Relaxed crystal structures

IrPtP (F-43m), relaxed in r2SCAN:
{"group": "F-43m", "cell": {"a": 5.616}, "sites": [["P", "4a", 0, 0, 0], ["Pt", "4c", 0.25, 0.25, 0.25], ["Ir", "4d", 0.75, 0.75, 0.75]]}

CoIrP (F-43m), relaxed in r2SCAN:
{"group": "F-43m", "cell": {"a": 5.35}, "sites": [["P", "4a", 0, 0, 0], ["Co", "4c", 0.25, 0.25, 0.25], ["Ir", "4d", 0.75, 0.75, 0.75]]}

ReIrP (F-43m), relaxed in PBEsol:
{"group": "F-43m", "cell": {"a": 5.568}, "sites": [["P", "4a", 0, 0, 0], ["Re", "4c", 0.25, 0.25, 0.25], ["Ir", "4d", 0.75, 0.75, 0.75]]}

NbNiP (Pnma), relaxed in r2SCAN:
{"group": "Pnma", "cell": {"a": 6.115, "b": 3.577, "c": 7.057}, "sites": [["Nb", "4c", 0.0209, 0.25, 0.6667], ["Ni", "4c", 0.1508, 0.25, 0.0684], ["P", "4c", 0.2842, 0.25, 0.379]]}

ReRuP (Pnma), relaxed in r2SCAN:
{"group": "Pnma", "cell": {"a": 5.922, "b": 3.912, "c": 6.846}, "sites": [["Re", "4c", 0.0291, 0.25, 0.6574], ["Ru", "4c", 0.1374, 0.25, 0.0754], ["P", "4c", 0.2537, 0.25, 0.3859]]}

MoIrP (Pnma), relaxed in r2SCAN:
{"group": "Pnma", "cell": {"a": 6.009, "b": 3.973, "c": 6.959}, "sites": [["Mo", "4c", 0.0356, 0.25, 0.6587], ["Ir", "4c", 0.1352, 0.25, 0.0755], ["P", "4c", 0.2502, 0.25, 0.3853]]}
